Relaxed structures: P212121 BaGeO3(001) on Pnma SnSe(100)

3 cells of BaGeO3(001) on 4 of SnSe(100), with [100] along [001]; the film is strained by +0.3% and −3.8% in the plane and +1.9% along its normal. The learned potential PET-MAD placed the film on the substrate, for up to three pairs of terminations. DFT then relaxed up to 6 Å on each side of the interface, with the rest of the substrate held and the rest of the film rigid, and the same atoms of each slab alone.

The interface (18 Ba, 18 Ge, 54 O, 32 Se and 32 Sn atoms), relaxed in r2SCAN+rVV10:
154
Lattice="0 4.6081 0 -16.4488 0 0 0 0 53.76" pbc="T T F"
Sn -13.381 4.126 6.714
Sn -9.268 4.126 6.714
Sn -5.156 4.126 6.714
Sn -1.044 4.126 6.714
Se -15.437 2.27 7.019
Se -11.324 2.27 7.019
Se -7.212 2.27 7.019
Se -3.1 2.27 7.019
Se -13.382 4.575 9.416
Se -9.27 4.575 9.416
Se -5.158 4.575 9.416
Se -1.046 4.575 9.416
Sn -15.439 1.81 9.719
Sn -11.327 1.81 9.719
Sn -7.215 1.81 9.719
Sn -3.103 1.81 9.719
Sn -13.365 2.869 12.478
Sn -9.252 2.869 12.478
Sn -5.14 2.869 12.478
Sn -1.028 2.869 12.478
Se -15.421 0.089 12.813
Se -11.309 0.089 12.813
Se -7.196 0.089 12.813
Se -3.084 0.089 12.813
Se -13.365 2.393 15.203
Se -9.252 2.393 15.203
Se -5.14 2.393 15.203
Se -1.028 2.393 15.203
Sn -15.421 0.565 15.538
Sn -11.309 0.565 15.538
Sn -7.196 0.565 15.538
Sn -3.084 0.565 15.538
Sn -13.365 4.043 18.221
Sn -9.252 4.043 18.221
Sn -5.14 4.043 18.221
Sn -1.028 4.043 18.221
Se -15.421 2.216 18.556
Se -11.309 2.216 18.556
Se -7.196 2.216 18.556
Se -3.084 2.216 18.556
Se -13.365 4.519 20.946
Se -9.252 4.519 20.946
Se -5.14 4.519 20.946
Se -1.028 4.519 20.946
Sn -15.421 1.739 21.281
Sn -11.309 1.739 21.281
Sn -7.196 1.739 21.281
Sn -3.084 1.739 21.281
Sn -5.116 2.885 23.931
Sn -9.334 2.898 24.021
Sn -0.94 2.908 23.979
Sn -13.363 2.917 24.14
Se -7.198 0.105 24.221
Se -15.405 0.128 24.303
Se -11.304 0.139 24.27
Se -3.074 0.101 24.304
Se -5.133 2.431 26.667
Se -1.052 2.36 26.718
Sn -7.154 0.574 26.85
Se -9.187 2.44 26.82
Se -13.356 2.344 26.935
Sn -3.158 0.54 26.97
Sn -15.485 0.504 27.239
Sn -11.174 0.552 27.164
O -16.278 0.88 29.48
O -10.92 0.893 29.514
O -5.362 0.805 29.555
Ba -6.906 3.201 29.88
Ba -12.484 3.234 30.044
Ba -1.523 3.23 29.975
O -8.072 0.847 30.602
O -2.547 0.866 30.71
Ge -9.743 1.171 30.741
O -13.548 0.876 30.76
Ge -4.247 1.138 30.789
Ge -15.232 1.183 30.81
O -4.284 2.937 31.105
O -15.32 2.972 31.105
O -9.824 2.954 31.083
O -10.283 0.648 32.392
O -15.823 0.666 32.431
O -4.781 0.64 32.452
O -6.587 3.165 32.741
Ge -15.891 3.488 32.741
Ge -10.364 3.476 32.723
Ge -4.893 3.461 32.718
O -12.056 3.179 32.838
O -1.126 3.176 32.816
Ba -7.651 0.928 33.538
Ba -13.158 0.937 33.594
Ba -2.216 0.939 33.59
O -14.827 3.174 34.048
O -9.317 3.16 34.044
O -3.879 3.133 34.063
O -12.047 0.752 35.962
O -6.564 0.752 35.962
O -1.082 0.752 35.962
Ba -15.874 3.028 36.458
Ba -10.391 3.028 36.458
Ba -4.908 3.028 36.458
O -14.771 0.803 37.17
O -9.288 0.803 37.17
O -3.805 0.803 37.17
Ge -13.091 0.478 37.296
Ge -7.609 0.478 37.296
Ge -2.126 0.478 37.296
O -13.005 3.301 37.624
O -7.523 3.301 37.624
O -2.04 3.301 37.624
O -12.536 0.99 38.937
O -7.053 0.99 38.937
O -1.57 0.99 38.937
Ge -12.464 2.774 39.265
Ge -6.981 2.774 39.265
Ge -1.498 2.774 39.265
O -16.26 3.043 39.396
O -10.777 3.043 39.396
O -5.294 3.043 39.396
Ba -15.159 0.692 40.095
Ba -9.677 0.692 40.095
Ba -4.194 0.692 40.095
O -13.505 3.116 40.587
O -8.021 3.116 40.587
O -2.539 3.116 40.587
O -16.227 0.825 42.492
O -10.744 0.825 42.492
O -5.261 0.825 42.492
Ba -12.412 3.223 42.994
Ba -6.929 3.223 42.994
Ba -1.447 3.223 42.994
O -13.506 0.855 43.782
O -8.023 0.855 43.782
O -2.54 0.855 43.782
Ge -15.204 1.154 43.829
Ge -9.721 1.154 43.829
Ge -4.238 1.154 43.829
O -15.3 2.937 44.111
O -9.817 2.937 44.111
O -4.335 2.937 44.111
O -15.774 0.628 45.454
O -10.291 0.628 45.454
O -4.808 0.628 45.454
Ge -15.792 3.438 45.796
Ge -10.309 3.438 45.796
Ge -4.826 3.438 45.796
O -11.994 3.145 45.925
O -6.511 3.145 45.925
O -1.028 3.145 45.925
Ba -13.147 0.917 46.56
Ba -7.664 0.917 46.56
Ba -2.181 0.917 46.56
O -14.629 3.146 46.999
O -9.146 3.146 46.999
O -3.663 3.146 46.999

The strained slab of P212121 BaGeO3(001) alone (18 Ba, 18 Ge and 54 O atoms), relaxed in r2SCAN+rVV10:
90
Lattice="0 4.6081 0 -16.4488 0 0 0 0 30.72" pbc="T T F"
O -16.371 0.863 6.622
O -10.888 0.863 6.622
O -5.403 0.863 6.621
Ba -12.402 3.241 7.086
Ba -6.918 3.241 7.085
Ba -1.435 3.241 7.087
O -13.538 0.866 7.737
O -8.055 0.866 7.734
O -2.572 0.866 7.739
Ge -15.227 1.156 7.844
Ge -9.743 1.156 7.843
Ge -4.261 1.156 7.844
O -15.256 2.956 8.185
O -9.771 2.956 8.184
O -4.289 2.956 8.184
O -15.733 0.657 9.522
O -10.249 0.657 9.521
O -4.769 0.657 9.521
O -12.044 3.184 9.846
O -6.562 3.184 9.846
O -1.078 3.184 9.849
Ge -15.83 3.482 9.808
Ge -10.346 3.482 9.807
Ge -4.865 3.482 9.807
Ba -13.136 0.949 10.641
Ba -7.654 0.949 10.641
Ba -2.171 0.949 10.642
O -14.806 3.155 11.145
O -9.324 3.154 11.145
O -3.842 3.155 11.145
O -12.046 0.778 13.045
O -6.563 0.778 13.045
O -1.08 0.778 13.045
Ba -15.873 3.054 13.541
Ba -10.39 3.054 13.541
Ba -4.907 3.054 13.541
O -14.77 0.829 14.253
O -9.287 0.829 14.253
O -3.804 0.829 14.253
Ge -13.09 0.504 14.38
Ge -7.607 0.504 14.38
Ge -2.124 0.504 14.38
O -13.004 3.327 14.707
O -7.521 3.327 14.707
O -2.038 3.327 14.707
O -12.534 1.016 16.02
O -7.052 1.016 16.02
O -1.569 1.016 16.02
Ge -12.463 2.8 16.348
Ge -6.98 2.8 16.348
Ge -1.497 2.8 16.348
O -16.258 3.069 16.479
O -10.775 3.069 16.479
O -5.293 3.069 16.479
Ba -15.158 0.719 17.178
Ba -9.675 0.719 17.178
Ba -4.192 0.719 17.178
O -13.503 3.143 17.671
O -8.02 3.143 17.671
O -2.537 3.143 17.671
O -16.226 0.851 19.575
O -10.743 0.851 19.575
O -5.26 0.851 19.575
Ba -12.411 3.249 20.077
Ba -6.928 3.249 20.077
Ba -1.445 3.249 20.077
O -13.504 0.881 20.865
O -8.021 0.881 20.865
O -2.538 0.881 20.865
Ge -15.203 1.18 20.912
Ge -9.72 1.18 20.912
Ge -4.237 1.18 20.912
O -15.299 2.963 21.194
O -9.816 2.963 21.194
O -4.333 2.963 21.194
O -15.772 0.655 22.537
O -10.289 0.655 22.537
O -4.806 0.655 22.537
Ge -15.791 3.464 22.88
Ge -10.308 3.464 22.88
Ge -4.825 3.464 22.88
O -11.993 3.171 23.008
O -6.51 3.171 23.008
O -1.027 3.171 23.008
Ba -13.146 0.943 23.643
Ba -7.663 0.943 23.643
Ba -2.18 0.943 23.643
O -14.627 3.172 24.083
O -9.144 3.172 24.083
O -3.662 3.172 24.083
